Relaxed structures: amorphous As33Te39Se28

A learned potential made each cell by melting and quenching, and DFT then relaxed it at 0 K.

A cell of the glass, with its volume free (As32Se27Te38), relaxed in r2SCAN+rVV10:
97
Lattice="14.5886 0 0 0 14.5886 0 0 0 14.5886" pbc="T T T"
As 9.848 12.382 0.039
Se 3.436 0.969 0.134
As 13.541 13.972 0.112
As 1.194 1.836 0.158
Te 2.52 11.355 0.473
Te 6.777 7.6 0.728
As 0.481 9.686 0.678
Te 14.333 5.658 0.809
Te 12.147 3.778 0.913
As 1.883 4.1 0.917
Te 4.825 5.625 0.992
Se 1.951 7.84 1.142
Se 6.005 13.94 1.168
Te 9.098 6.152 1.363
Te 6.356 11.488 1.716
Te 0.417 13.114 2.239
As 4.108 0.358 2.375
Te 12.974 1.747 2.539
Te 10.396 12.726 2.569
Se 5.576 2.263 2.711
As 14.108 10.64 2.819
Te 12.593 7.53 3.23
Te 1.72 3.136 3.35
Se 8.718 3.253 3.352
As 5.116 5.74 3.627
As 8.198 11.691 3.61
As 3.364 10.255 3.801
As 4.207 3.488 4.241
Te 10.209 8.458 4.305
As 10.682 4.291 4.409
Se 3.112 6.782 4.363
As 7.028 13.708 4.469
Se 1.064 10.247 4.614
Se 12.026 2.342 4.878
Se 3.697 12.381 4.971
Se 6.352 8.709 5.051
As 7.805 2.549 5.453
Te 14.207 7.151 5.464
As 4.024 8.669 5.63
As 10.829 10.693 5.55
Te 9.02 0.178 5.77
As 5.846 12.158 6.065
Se 4.633 1.505 6.226
Se 0.946 1.642 6.238
Se 13.346 13.575 6.278
Te 9.55 4.051 6.767
Te 13.007 5.083 6.844
Se 12.823 10.074 6.764
Se 5.927 5.571 6.994
Se 2.421 4.471 7.122
As 7.146 7.783 7.191
Te 8.822 10.423 7.29
As 2.781 2.166 7.696
As 14.374 0.378 7.911
Te 5.213 14.03 7.865
As 12.494 12.111 8.03
Te 10.597 7.381 8.233
As 4.008 5.855 8.298
Te 1.678 8.416 8.322
Te 2.673 12.815 8.294
As 12.647 2.087 8.518
Te 5.71 9.384 8.783
Te 8.803 13.242 8.756
As 12.814 6.431 9.195
Se 6.583 2.935 9.281
Se 14.414 11.882 9.525
Se 14.538 3.109 9.618
Se 9.463 1.005 9.716
As 14.298 9.436 9.725
Te 10.434 9.646 9.871
As 11.774 0.52 10.257
Te 4.378 4.154 10.426
Te 8.03 6.319 10.404
As 8.481 3.668 10.531
Se 11.561 4.832 10.477
As 2.81 8.091 10.8
Te 2.958 14.041 10.786
Te 7.211 9.957 11.226
As 0.52 0.413 11.341
As 8.698 12.227 11.26
As 13.441 3.827 11.641
Te 1.976 5.723 11.561
Se 1.06 9.448 11.736
Se 12.12 8.763 11.812
Te 4.793 11.141 11.94
Te 5.785 6.08 11.979
Se 12.212 1.795 12.277
Se 1.511 2.377 12.435
Te 6.91 13.642 12.573
Te 7.711 3.298 13.067
Se 0.72 13.402 13.136
Te 8.854 0.859 13.571
Se 10.228 6.319 13.69
Te 12.258 11.925 13.7
Te 3.692 9.019 13.883
As 11.32 8.449 14.036
Te 9.06 9.87 14.29

A cell of the glass, with its volume free (As34Se29Te40), relaxed in r2SCAN+rVV10:
103
Lattice="14.9185 0 0 0 14.9185 0 0 0 14.9185" pbc="T T T"
Te 10.636 1.845 0.064
As 2.937 6.73 0.055
Te 10.878 7.044 0.374
As 12.509 11.793 0.436
Te 7.788 7.316 0.643
Te 4.953 8.367 0.615
Te 9.739 14.093 0.642
Se 6.073 2.531 1.048
Se 13.689 9.733 0.979
Se 2.221 0.155 1.148
Se 13.855 13.604 1.26
Se 3.204 4.778 1.436
Te 8.609 11.185 1.386
As 5.599 4.838 1.553
As 13.732 4.897 1.633
As 5.884 11.306 1.789
As 11.675 8.881 2.033
Se 5.782 13.737 1.984
Se 2.85 11.491 2.154
Se 0.23 3.034 2.375
Se 0.018 6.778 2.492
Te 11.021 2.164 2.844
As 3.46 13.732 2.782
As 7.133 1.853 3.107
Te 8.379 4.168 3.577
Se 8.075 7.624 3.626
As 13.121 7.758 3.739
Te 10.085 14.662 3.734
As 5.85 4.835 4.035
As 5.879 8.334 3.974
Se 11.781 5.806 4.142
Se 6.083 10.789 4.134
Te 11.432 11.908 4.269
Te 14.608 11.064 4.441
Se 5.27 2.534 4.485
Te 2.532 10.746 4.626
As 0.113 3.42 4.729
As 14.172 14.846 4.992
Te 2.286 4.898 5.057
Se 1.174 1.33 5.411
As 11.1 9.727 5.667
As 11.086 6.58 6.31
Te 7.603 13.52 6.318
As 14.798 12.828 6.37
Te 3.469 13.932 6.481
Te 5.697 8.348 6.669
Te 12.503 0.927 6.823
Se 9.051 10.285 6.754
Te 7.461 1.288 6.914
As 8.212 7.968 7.075
Te 10.585 4.155 7.259
Te 7.836 4.644 7.317
As 12.463 12.833 7.325
Te 13.408 7.191 7.478
Se 12.609 10.215 7.618
Te 1.838 5.094 7.822
Se 2.941 10.181 7.855
Se 14.212 4.753 7.958
Te 4.279 0.978 8.393
Te 6.527 11.964 8.386
As 14.269 1.957 8.505
As 3.89 12.341 8.502
Te 4.95 5.348 8.648
Te 0.665 14.481 8.819
Te 9.016 1.427 9.293
As 10.782 9.666 9.329
As 0.972 10.19 9.329
Te 8.031 7.674 9.748
Te 13.267 13.207 9.838
As 8.185 3.85 9.893
As 5.415 7.667 9.871
Te 11.635 6.423 10.051
Se 10.405 11.933 10.187
Se 12.738 1.911 10.341
As 2.671 0.33 10.468
Te 1.645 7.909 10.54
Te 5.623 3.431 10.557
Te 1.946 2.76 11.001
Te 6.435 13.98 10.958
Se 12.118 8.759 11.113
Se 1.546 11.768 11.06
As 13.531 3.866 11.553
As 3.321 10.585 12.229
Te 11.183 4.763 12.33
As 5.401 7.419 12.398
Se 7.219 10.385 12.523
Te 8.818 2.308 12.554
As 10.612 11.613 12.602
Se 3.706 5.762 12.842
Te 0.167 8.52 12.758
Te 6.334 1.065 12.929
Te 7.585 6.119 12.869
Se 9.717 13.82 12.855
Se 0.385 14.759 12.919
Se 13.009 11.879 12.989
As 6.752 12.649 13.236
As 1.342 1.97 13.49
As 13.99 2.872 13.777
Te 4.102 12.513 13.798
Se 1.994 9.765 14.079
As 8.787 9.537 14.229
Se 14.734 5.087 14.382
As 0.984 13.389 14.884

A cell of the glass, with its volume free (As32Se27Te38), relaxed in r2SCAN+rVV10:
97
Lattice="14.4867 0 0 0 14.4867 0 0 0 14.4867" pbc="T T T"
Te 2.851 5.061 0.228
Se 3.07 11.462 0.723
As 2.744 13.828 0.742
Te 9.531 10.396 0.947
Te 12.683 4.812 1.044
Se 10.645 12.652 1.279
Se 14.257 10.986 1.549
Te 8.374 7.25 1.553
Te 5.813 1.782 1.808
Te 3.069 8.321 2.017
Te 11.426 8.515 2.019
As 9.24 3.625 2.068
Te 4.763 4.491 2.101
Te 7.203 13.06 2.055
Te 0.817 2.718 2.273
As 5.317 9.704 2.41
Se 9.745 1.305 2.495
As 13.559 0.729 2.587
Te 14.065 6.823 2.672
As 1.776 10.569 2.793
Se 11.169 4.603 3.112
As 12.791 10.444 3.411
As 1.083 13.9 3.353
Te 4.867 13.64 3.452
Te 6.566 7.661 3.552
As 2.394 1.44 4.012
Se 7.935 4.135 4.038
As 6.622 2.152 4.335
As 8.546 0.568 4.425
Se 0.027 9.129 4.441
Se 12.47 1.069 4.676
Te 4.644 10.995 4.69
Te 0.129 4.947 4.761
Se 8.671 10.563 5.144
Te 3.084 7.972 5.431
Se 0.433 12.986 5.418
Te 3.408 5.284 5.923
Te 9.634 6.69 5.875
Se 1.39 1.959 6.114
As 9.527 1.931 6.32
As 13.973 0.46 6.468
As 6.746 10.891 6.557
As 6.797 13.428 6.61
Se 11.696 9.487 6.667
As 10.235 11.367 6.875
Te 11.356 4.873 6.966
As 5.85 5.597 7.072
Te 13.775 6.242 7.066
Te 4.214 13.754 7.149
Se 10.374 0.164 7.683
Te 7.53 2.767 7.742
Se 6.4 7.818 7.892
As 13.723 10.044 7.945
Te 4.668 2.434 7.986
Te 2.501 7.972 8.16
As 8.549 6.708 8.278
Te 2.275 10.704 8.606
Te 13.14 12.491 8.747
Te 8.76 10.688 9.101
Se 5.165 4.704 9.195
Te 7.383 13.654 9.163
As 1.542 3.312 9.387
Se 9.787 8.325 9.526
Te 1.055 13.838 9.549
As 4.706 10.798 9.617
As 4.777 13.291 9.695
Se 13.115 8.557 9.803
Te 13.593 2.432 9.961
Te 10.628 0.823 10.321
As 12.588 4.863 10.55
As 9.331 3.126 10.603
Se 1.646 5.296 10.728
Te 2.94 1.66 10.93
As 0.726 8.552 10.988
Se 4.145 7.351 11.647
As 7.791 6.714 11.777
Se 10.93 11.918 11.928
Se 7.576 2.326 12.03
Se 4.198 10.816 12.008
Se 7.461 9.067 12.189
As 11.004 4.037 12.296
As 14.328 5.015 12.315
Te 0.486 10.84 12.284
As 4.482 5.194 12.625
Se 7.945 13.052 12.728
Te 10.172 6.487 12.93
Se 14.42 7.344 12.959
As 5.215 8.908 13.119
Te 12.445 10.258 13.162
Se 10.752 0.961 13.3
Te 1.674 1.959 13.431
Te 4.69 14.409 13.493
As 8.394 0.751 13.729
As 11.884 13.167 13.693
Se 0.813 14.051 13.778
Te 6.766 5.573 14.001
As 6.128 12.332 14.163

A cell of the glass, with its volume free (As34Se29Te40), relaxed in r2SCAN+rVV10:
103
Lattice="14.8322 0 0 0 14.8322 0 0 0 14.8322" pbc="T T T"
Te 6.035 11.636 0.101
Te 9.392 6.046 0.197
As 1.252 11.632 0.297
Te 11.529 2.125 0.402
Te 13.656 8.363 0.39
As 14.534 4.731 0.906
Se 9.031 13.865 0.891
Te 6.889 5.115 1.03
Se 3.378 8.705 0.985
As 11.219 12.803 1.118
Se 14.644 0.824 1.173
Te 10.591 10.222 1.301
Se 14.096 11.1 1.445
Te 5.57 0.642 1.85
Te 2.153 13.672 1.781
As 4.257 2.91 1.905
Te 10.961 4.619 1.929
As 4.857 10.169 2.072
As 12.668 0.788 2.555
Te 5.488 6.899 2.64
Te 8.165 10.492 2.652
As 8.062 13.144 2.937
Se 9.078 1.977 3.015
Te 3.428 11.887 3.444
Te 12.526 7.027 3.53
Te 2.246 2.388 3.551
As 8.579 4.233 3.642
As 7.023 1.072 4.038
Se 1.511 7.381 4.189
Se 8.976 7.627 4.174
Se 13.249 2.399 4.255
Se 9.967 13.377 4.372
Te 12.814 9.619 4.459
Se 6.349 3.288 4.623
Se 13.912 13.66 4.694
As 0.524 5.321 4.995
Se 5.721 6.347 5.151
Se 10.317 4.38 5.471
As 10.777 6.728 5.531
As 9.544 11.26 5.47
Se 6.043 9.773 5.554
Te 2.708 4.031 5.695
As 1.763 8.952 5.948
As 7.439 7.818 6.034
As 0.924 12.728 5.985
As 13.667 0.824 6.059
As 7.158 11.809 6.196
Se 4.423 14.513 6.366
Te 14.039 9.059 6.874
As 2.096 14.745 6.942
Te 11.178 0.676 7.044
As 4.909 1.862 7.314
As 7.96 3.499 7.319
Te 14.129 5.724 7.39
Te 10.892 12.103 7.636
Se 2.68 7.632 7.754
Se 7.143 1.297 7.989
Te 10.457 9.342 8.142
Se 14.62 12.942 8.11
Se 14.501 3.257 8.19
Te 6.149 5.299 8.227
Se 3.218 11.457 8.27
Te 7 11.258 8.745
As 9.96 6.089 8.788
As 1.978 13.42 9.041
As 1.169 8.756 9.298
Te 9.416 3.641 9.513
As 3.064 3.918 9.461
Te 8.71 13.257 9.509
Se 3.933 1.674 9.557
As 11.109 0.881 9.707
As 7.707 7.005 9.665
Se 4.732 8.818 10.326
As 2.847 10.302 10.345
As 0.722 3.63 10.366
Te 11.948 6.427 10.525
Se 12.713 14.076 10.478
Te 9.372 9.472 10.69
Te 13.166 10.456 10.743
As 12.401 2.735 10.88
Se 0.958 1.333 11.01
As 6.316 3.973 10.967
Te 0.881 7.052 11.302
Se 4.08 4.807 11.473
Se 7.549 5.893 11.796
As 11.59 8.643 11.882
As 13.634 0.865 12.058
Te 7.325 13.521 12.088
Te 8.969 1.222 12.513
Se 10.791 3.402 12.577
Te 4.865 14.625 12.766
Te 4.555 8.412 12.916
Te 3.946 11.951 13.114
Se 0.452 12.755 13.055
As 13.322 11.383 13.225
Te 6.709 2.584 13.292
Te 11.369 13.174 13.315
Te 1.211 8.565 13.661
Te 7.011 9.197 13.827
Se 13.183 5.912 14.152
Te 1.993 4.968 14.397
Te 2.869 2.35 14.545
As 14.026 2.63 14.477

A cell of the glass, with its volume free (As32Se27Te38), relaxed in r2SCAN+rVV10:
97
Lattice="14.4674 0 0 0 14.4674 0 0 0 14.4674" pbc="T T T"
Se 9.303 7.335 0.027
Se 8.452 1.471 0.28
As 9.003 4.942 0.304
As 11.695 7.35 0.339
Se 5.713 3.674 0.686
As 2.366 4.071 0.698
Te 0.786 6.14 0.909
Se 2.746 0.143 1.064
Te 11.779 9.892 1.321
As 1.167 12.746 1.36
As 12.815 4.068 1.948
Te 14.437 9.683 1.953
Te 6.33 9.769 2.005
As 4.523 13.308 2.096
As 13.411 0.659 2.488
Te 5.188 7.302 2.477
As 2.868 11.49 2.676
Se 3.4 4.634 2.827
Te 11.825 6.361 2.783
Te 9.084 4.809 3.041
Te 11.328 2.175 3.066
As 9.154 11.586 3.283
Te 1.062 1.946 3.471
As 1.483 5.957 3.523
Se 7.709 13.568 3.451
Se 11.179 12.813 3.674
Te 7.06 2.95 3.914
Te 8.627 8.146 3.982
Se 4.499 0.101 4.28
Te 14.415 4.103 4.738
Te 3.234 8.09 4.685
Te 2.066 12.82 4.87
As 5.806 4.838 5.223
Se 13.945 7.7 5.246
Te 14.091 11.425 5.239
Te 5.078 10.11 5.327
Se 8.681 10.384 5.311
As 6.248 13.269 5.338
As 10.414 14.074 5.609
Se 12.676 0.547 5.994
Se 11.18 5.436 6.132
Te 3.665 3.499 6.159
As 9.554 7.179 6.332
As 0.827 9.331 6.421
Se 7.097 0.525 6.859
Te 1.13 0.539 7.142
Se 7.283 4.941 7.12
Se 11.119 8.795 7.225
As 12.73 7.015 7.282
Se 10.823 12.42 7.26
As 13.257 13.205 7.415
As 6.942 7.311 7.536
Te 4.021 10.331 7.987
Te 3.885 13.158 7.962
Te 4.39 7.051 8.526
Se 14.012 9.435 8.527
Te 4.477 2.609 8.598
Se 1.14 4.51 8.822
Te 7.705 11.756 8.828
Se 12.356 3.166 8.92
As 6.297 13.989 8.896
Se 9.434 1.146 9.419
As 0.609 1.186 9.6
Te 8.376 7.598 9.72
As 1.148 8.027 9.713
As 7.872 2.953 10.016
As 3.089 4.239 10.265
Te 10.36 11.514 10.447
Te 12.95 14.21 10.35
As 13.923 4.178 10.54
Se 12.564 6.174 10.525
As 11.131 2.203 10.74
Te 2.65 0.037 10.865
Se 4.769 7.523 11.013
Te 2.567 9.8 11.018
As 6.601 10.734 10.996
Te 0.254 11.971 11.022
Se 9.445 4.098 11.367
Te 6.908 5.985 11.377
Se 6.15 2.081 11.558
As 14.211 7.504 11.707
Te 12.611 10.376 11.866
Te 5.662 12.93 12.148
Te 2.362 2.494 12.189
As 8.816 10.356 12.239
Se 1.304 5.817 12.374
As 9.397 14.448 13.077
As 4.209 4.915 13.689
As 1.897 11.789 13.661
As 6.168 1.597 13.927
Te 11.441 4.178 14.103
Se 1.161 9.546 14.091
Te 4.592 11.237 14.08
Te 8.793 12.111 14.205
Te 11.668 13.643 14.179
Te 13.753 1.049 14.328
Se 4.546 7.173 14.421

A cell of the glass, with its volume free (As34Se29Te40), relaxed in r2SCAN+rVV10:
103
Lattice="14.7845 0 0 0 14.7845 0 0 0 14.7845" pbc="T T T"
Se 14.528 1.003 0.125
Te 10.342 4.817 0.422
As 9.509 7.321 0.369
As 6.543 11.731 0.467
Te 2.778 2.303 0.626
Se 7.151 7.129 0.729
Se 14.571 8.296 0.823
Se 4.395 10.778 0.882
Te 6.004 14.325 0.934
Te 5.064 3.828 1.135
Te 10.146 10.843 1.613
As 1.853 9.136 1.721
Te 3.334 14.492 1.674
Te 11.213 13.465 1.891
Te 12.487 1.647 2.416
Te 14.309 11.956 2.757
Te 7.653 11.14 2.854
Te 14.291 5.114 2.995
Te 9.734 4.681 3.147
Te 2.608 7.145 3.32
Te 14.78 1.023 3.807
As 1.252 10.27 3.841
Te 11.929 6.236 3.893
As 4.858 8.476 3.881
Te 8.683 13.876 3.919
Se 6.375 6.594 4.099
Se 4.168 12.099 4.2
As 5.073 14.326 4.448
As 12.727 10.604 4.502
Te 10.523 1.423 4.648
As 4.862 4.793 4.596
Se 14.275 8.766 4.569
Te 6.553 2.72 4.691
Te 0.774 3.578 4.866
Te 11.743 13.874 5.742
As 1.674 13.55 5.811
Se 3.348 0.526 5.873
Te 9.349 10.573 6.202
Te 7.049 13.731 6.193
Te 9.12 5.219 6.34
Se 4.497 8.891 6.251
Se 13.673 11.723 6.474
As 13.404 0.952 6.56
Te 11.28 8.638 6.568
As 4.584 11.31 6.622
As 11.387 4.043 6.881
Se 4.802 5.498 6.927
Se 0.681 5.958 6.926
As 7.274 3.391 7.175
As 1.24 8.238 7.363
Se 2.401 11.928 7.467
Se 0.516 14.735 7.616
Se 8.775 1.537 7.699
As 3.118 3.972 7.686
As 12.418 5.998 8.072
As 7.488 10.165 8.112
As 12.628 10.304 8.181
Se 8.064 7.836 8.285
Te 4.64 1.944 8.584
As 10.419 2.889 8.882
Se 14.278 8.798 9.042
Te 12.297 0.993 9.247
Se 2.772 7.719 9.206
Te 10.564 13.547 9.345
Te 13.699 4.141 9.429
As 2.075 5.449 9.509
Te 4.665 10.578 9.593
As 4.74 13.173 9.739
Se 10.843 6.359 9.939
Te 6.302 6.858 9.977
As 7.49 4.422 10.118
Se 8.456 11.227 10.095
Se 13.962 12.384 10.143
As 10.557 10.098 10.527
Se 5.761 2.85 10.722
Se 2.482 13.399 10.666
As 11.818 4.638 11.295
As 11.804 12.214 11.27
Te 1.036 2.281 11.373
As 0.526 10.784 11.447
Se 3.591 5.247 11.515
Te 7.958 0.231 11.832
Te 5.618 13.551 12.224
Se 13.447 9.504 12.261
Te 2.684 0.461 12.488
Te 8.31 4.313 12.683
Se 13.167 6.116 12.677
As 2.167 6.74 12.741
As 9.274 7.358 12.673
Se 6.405 9.693 12.73
Se 10.082 9.621 12.849
As 13.718 2.252 13.144
As 6.763 7.315 13.063
Te 11.005 1.538 13.285
Te 9.096 12.954 13.336
As 4.093 9.784 13.435
Te 0.792 11.879 13.894
As 11.502 13.86 13.995
Te 6.772 2.429 14.128
Se 3.835 7.536 14.311
As 13.632 4.503 14.377
As 13.605 10.328 14.625
Te 1.406 5.104 14.71
